Relaxed point defects in HgCdSe2 (P-4m2)

Each is one defect in a periodic cell, named by the atoms that it adds and removes. Nearby atoms may have rearranged, and its site needn't be the most stable one. Unless it was free, the lattice is the bulk crystal's, which may come from another functional.

One interstitial Au atom (AuCd12Hg12Se24, charge +1), relaxed in r2SCAN+rVV10:
49
Lattice="-4.3355 -8.671 -6.1054 4.3355 -8.671 6.1054 -8.671 4.3355 6.1054" pbc="T T T"
Au -4.314 -8.622 -4.518
Cd -2.16 -10.847 -2.927
Cd -6.52 -6.46 -2.902
Cd -2.149 -6.477 -2.946
Se -2.204 -13.078 -1.53
Se -6.48 -8.666 -1.466
Se -2.097 -8.655 -1.48
Se -2.241 -4.266 -1.499
Se -6.582 -4.289 -1.415
Hg -4.345 -12.989 0.048
Hg -4.275 -8.618 0.009
Hg -8.603 -8.687 0.098
Hg 0.033 -8.675 0.135
Hg -4.392 -4.37 0.058
Hg -8.58 -4.317 0.347
Se -0.053 -10.948 1.472
Se -4.241 -10.81 1.525
Se -0.047 -6.401 1.478
Se -4.308 -6.505 1.609
Se -0.005 -14.879 1.72
Se -8.662 -6.557 1.678
Se 0.02 -2.375 1.671
Se -4.307 -2.234 1.655
Se -8.654 -2.069 1.663
Cd -6.402 -10.824 2.981
Cd -2.128 -10.867 3.094
Cd -6.455 -6.495 3.121
Cd -2.128 -6.481 3.086
Cd -6.477 -2.182 3.151
Cd -2.15 -2.184 3.163
Se 1.897 -8.701 4.364
Se -6.22 -13.015 4.5
Se -6.366 -8.711 4.555
Se -2.057 -8.674 4.561
Se -2.165 -4.362 4.641
Se -6.509 -4.347 4.64
Se -6.387 0.031 4.588
Hg -8.616 -8.659 5.842
Hg -8.651 -0.019 5.857
Hg -4.197 -8.665 6.098
Hg -4.337 -4.366 6.139
Hg -0.045 -8.752 6.308
Se -4.286 -6.53 7.692
Se 0.11 -6.508 7.651
Se -4.302 -2.203 7.704
Cd -6.552 -6.603 9.012
Cd -6.559 -2.113 9.039
Cd -2.062 -6.543 9.1
Hg -4.347 -4.374 11.027
